Crystal record: Ta4Si3P (R-3m)

Ta4Si3P was built from Zr4C3P (R-3m; itself a constructed crystal) by replacing Zr by Ta, then replacing C by Si.

How was it computed?
Structure relaxed by r2SCAN in our DFT code. Relaxed separately: the hybrid HSE06 (our DFT code) and PBEsol (our DFT code).

Computing times, on virtual CPUs of a shared AMD EPYC server
Method | k-points | One run
r2SCAN (our DFT code) | 11×11×11 | 98 s on 1 CPU
r2SCAN (VASP) | 11×11×11 | not given
PBEsol (our DFT code) | 11×11×11 | 45 s on 1 CPU
r2SCAN+SOC (our DFT code) | 11×11×11 | 1.9 min on 2 CPUs
HSE06 (our DFT code) | 9×9×9 | 37 s on 12 CPUs
One run is the wall time to compute the 8-atom cell from scratch, at fixed geometry with those k-points, plus any analysis of its bands, orbitals and charges, which differs between methods.

A machine-learned potential finds that this structure, once disturbed, distorts and gains at least 244 meV per atom. The formation energy's elemental references include orthorhombic P. HSE06 tends to make a metal's bands too wide and its moments too large, so a GGA is often nearer to measurement. The density of states is a broadened average over interpolated bands, and can be 20% or more from the value at the Fermi level itself.

Where are the atoms?
The crystal is trigonal (R-3m). Its primitive cell in extended XYZ format, in Å:
8
Lattice="-3.6082 0 0 1.8041 -3.1248 0 1.8041 1.0416 11.8473" pbc="T T T"
Si 0 0 0
Si 0 0 8.87
Si 0 -2.083 2.977
P 1.804 -1.042 5.924
Ta 0 0 4.609
Ta 0 -2.083 7.238
Ta -1.804 -1.042 1.404
Ta 1.804 -1.042 10.443

What is known of its stability?
At 0 K, PBEsol finds no imaginary vibration at the zone centre, though the machine-learned potential PET-MAD-S 1.6 finds it unstable, with imaginary vibration in a supercell of 32 atoms (down to 111i cm⁻¹).

What does the calculation predict?
Property | Method and value
Formation energy (eV/atom) | r2SCAN gives −0.172, HSE06 gives −0.216, PBEsol gives −0.206
Volume per atom (Å³) | r2SCAN gives 16.70, HSE06 gives 16.56, PBEsol gives 16.43
Density of states at E_F (states/eV per atom) | r2SCAN gives 0.35, HSE06 gives 0.27, PBEsol gives 0.38
Highest phonon at Γ (cm⁻¹) | PBEsol gives 413

It has no band gap in r2SCAN, and the states at the Fermi level are mainly Ta d. It has none in HSE06 either.